Relaxed structures: In0.3125Ga0.6875As0.375P0.625/GaAs on In0.125Al0.875As(001)

Each layer is strained to the substrate's lattice, and an alloy is one quasirandom cell.

Bulk In0.3125Ga0.6875As0.375P0.625, strained in its (001) plane (6 As, 11 Ga, 5 In and 10 P atoms), relaxed in r2SCAN+rVV10:
32
Lattice="8.0865 0 0 0 8.0865 0 0 0 11.1876" pbc="T T T"
Ga 8.006 4.048 0.641
Ga 8.005 8.083 0.64
Ga 4.118 4.1 0.687
Ga 4.12 8.032 0.685
As 2.01 0.068 1.936
As 2.021 3.972 1.961
P 6.076 8.059 2.045
P 6.062 4.071 2.065
Ga 6.052 2.006 3.35
Ga 2.043 2.002 3.405
Ga 6.095 6.08 3.392
In 1.995 6.078 3.473
As 8.079 2.022 4.741
As 4.059 1.926 4.833
P 7.957 6.065 4.803
As 4.17 6.155 4.892
In 8.04 4.084 6.332
In 8.051 8.047 6.331
In 4.08 4.037 6.376
Ga 4.092 8.08 6.384
P 2.108 7.977 7.718
P 5.992 0.003 7.828
P 2.004 4.158 7.808
P 6.077 4.043 7.915
In 1.988 2.003 9.142
Ga 6.092 2.007 9.137
Ga 2.037 6.085 9.179
Ga 6.052 6.081 9.174
P 7.965 2.009 10.55
P 4.059 6.068 10.514
P 8.071 6.083 10.492
As 4.154 2.022 10.576

A superlattice of the two layers (35 As, 42 Ga, 6 In and 13 P atoms), relaxed in r2SCAN:
96
Lattice="8.0865 0 0 0 8.0865 0 0 0 33.5482" pbc="T T T"
Ga 4.114 0.011 0.636
Ga 8.022 0.021 0.636
Ga 4.114 4.028 0.647
Ga 8.024 4.018 0.677
As 2.025 0.08 1.932
P 6.069 0.003 2.013
As 2.044 3.953 1.974
P 6.051 4.037 2.05
Ga 2.052 1.996 3.422
Ga 6.053 2.001 3.365
Ga 6.082 6.082 3.351
In 2.012 6.079 3.461
As 8.082 2.021 4.748
As 4.064 1.923 4.847
P 7.953 6.064 4.768
As 4.18 6.159 4.885
In 8.038 4.094 6.324
In 8.049 8.037 6.322
In 4.083 4.042 6.375
Ga 4.095 8.077 6.387
P 2.109 7.975 7.714
P 5.993 0 7.827
P 2.004 4.16 7.806
P 6.078 4.046 7.917
In 1.993 2.002 9.142
Ga 6.09 2.005 9.137
Ga 2.04 6.088 9.178
Ga 6.051 6.084 9.177
P 7.965 2.003 10.546
P 4.06 6.072 10.522
P 8.072 6.092 10.485
As 4.157 2.02 10.591
Ga 8.004 4.054 11.801
Ga 8.004 8.081 11.836
Ga 4.122 4.107 11.886
Ga 4.123 8.028 11.896
As 2.004 0.067 13.146
As 1.998 3.979 13.129
P 6.09 4.083 13.247
P 6.084 8.05 13.264
Ga 6.07 2.026 14.527
Ga 2.014 2.026 14.584
Ga 6.121 6.063 14.623
In 1.958 6.062 14.668
As 4.057 2.029 15.964
As 8.068 2.024 15.975
As 4.144 6.063 16.067
P 7.971 6.064 16.101
Ga 4.066 0.023 17.406
Ga 4.066 4.025 17.413
Ga 8.049 4.062 17.387
Ga 8.049 8.069 17.385
As 6.064 0.019 18.828
As 2.009 4.045 18.77
As 6.065 4.025 18.831
As 2.01 8.085 18.767
Ga 2.01 2.021 20.176
Ga 6.07 2.021 20.233
Ga 2.02 6.066 20.181
Ga 6.061 6.066 20.205
As 0.01 2.022 21.611
As 4.028 2.022 21.596
As 0.003 6.066 21.596
As 4.036 6.065 21.596
Ga 4.038 0.001 22.998
Ga 0.004 4.046 23.003
Ga 4.038 4.043 22.998
Ga 0.004 8.084 23.003
As 6.063 0 24.397
As 2.022 4.044 24.403
As 6.063 4.043 24.398
As 2.022 8.085 24.402
Ga 2.022 2.021 25.8
Ga 6.064 2.021 25.803
Ga 2.023 6.065 25.798
Ga 6.064 6.065 25.801
As 0.004 2.02 27.201
As 4.04 2.02 27.204
As 0.005 6.065 27.196
As 4.039 6.066 27.198
Ga 0.008 4.045 28.597
Ga 4.037 4.047 28.598
Ga 0.008 8.083 28.6
Ga 4.037 8.082 28.604
As 2.022 4.045 30.015
As 6.067 4.053 29.976
As 2.021 8.083 30.021
As 6.069 8.075 29.983
Ga 6.067 2.025 31.349
Ga 2.024 2.024 31.423
Ga 2.02 6.06 31.432
Ga 6.071 6.06 31.393
As 4.084 2.023 32.777
As 8.051 2.03 32.778
As 4.066 6.06 32.808
As 8.069 6.053 32.826
